Relaxed structures from a DFT study of the aqueous cleavage of the Si-N bond of SiCl(OH)2-NHSiH3 (a cluster model of nitride with leftover Cl) by HF with H3O⁺; 3 further explicit waters, its parts already together

They can include metastable forms and fragments. Learned potentials proposed many of the starting structures.

The reactants' complex (1 Cl, 1 F, 16 H, 1 N, 6 O and 2 Si atoms, charge +1, singlet), relaxed in B3LYP-D4 in a continuum of water:
27
pbc="F F F"
O -1.829 1.305 -0.849
Si -0.418 1.824 -0.3
O -0.284 2.203 1.253
Cl 0.119 3.467 -1.396
N 0.838 0.559 -0.652
Si 2.602 1.013 -0.882
F -2.979 -0.797 0.019
O 0.565 -1.338 1.407
O -0.102 -1.26 -2.61
O -1.208 -2.296 -0.35
O -0.701 0.376 3.142
H -2.311 0.5 -0.487
H -0.471 1.546 1.983
H 0.528 -0.013 -1.478
H 2.717 1.556 -2.246
H 3.35 -0.246 -0.705
H 2.912 2.008 0.161
H -1.634 0.182 3.329
H 1.321 -1.823 1.772
H 0.152 -0.843 2.154
H 0.8 -0.14 0.141
H 0.551 -1.784 -3.101
H -0.742 -0.955 -3.274
H -0.809 -2.018 -1.217
H -2.136 -1.553 -0.155
H -0.528 -2.062 0.34
H -0.303 0.588 4.002

The products' complex (1 Cl, 1 F, 16 H, 1 N, 6 O and 2 Si atoms, charge +1, singlet), relaxed in B3LYP-D4 in a continuum of water:
27
pbc="F F F"
O -1.88 1.799 0.733
Si -1.231 2.113 -0.698
O -0.847 0.791 -1.534
Cl 0.41 3.354 -0.553
N -0.87 -1.747 -0.269
Si -2.383 -2.188 0.658
F -2.342 2.944 -1.504
O 1.401 0.406 -2.707
O -0.414 0.724 2.599
O 2.985 0.344 -0.454
O 1.304 -0.959 1.301
H 0.03 0.69 -2.046
H -0.595 -2.47 -0.947
H -0.037 -1.583 0.354
H -3.453 -2.303 -0.35
H -2.086 -3.47 1.323
H -2.605 -1.086 1.607
H 2.047 0.416 -1.959
H -0.97 -0.856 -0.808
H 1.817 -1.588 1.831
H 1.679 1.121 -3.3
H -1.317 1.384 1.464
H 0.262 0.135 2.181
H 3.208 1.237 -0.142
H 3.84 -0.1 -0.57
H 1.954 -0.506 0.709
H 0.092 1.395 3.082

An intermediate (1 Cl, 1 F, 16 H, 1 N, 6 O and 2 Si atoms, charge +1, singlet), relaxed in B3LYP-D4 in a continuum of water:
27
pbc="F F F"
O -0.522 1.984 -0.839
Si -1.849 0.992 -0.764
O -2.383 0.289 0.637
Cl -3.258 2.751 -0.534
N -0.658 -0.507 -1.017
Si 0.564 -0.414 -2.367
F -2.596 0.578 -2.147
O 1.651 1.794 0.894
O -0.877 -0.962 2.596
O 1.545 -0.542 1.92
O 1.895 -2.217 -0.028
H -0.706 2.937 -0.832
H -3.097 0.758 1.096
H -1.24 -1.346 -1.14
H 1.78 0.207 -1.82
H 0.798 -1.79 -2.843
H -0.038 0.406 -3.435
H 2.811 -2.304 -0.338
H 0.917 1.874 0.244
H 2.465 1.922 0.382
H -0.151 -0.688 -0.141
H -1.112 -0.565 3.449
H -1.454 -0.52 1.929
H 0.569 -0.694 2.223
H 1.732 -1.217 1.183
H 1.6 0.398 1.499
H 1.616 -3.121 0.191
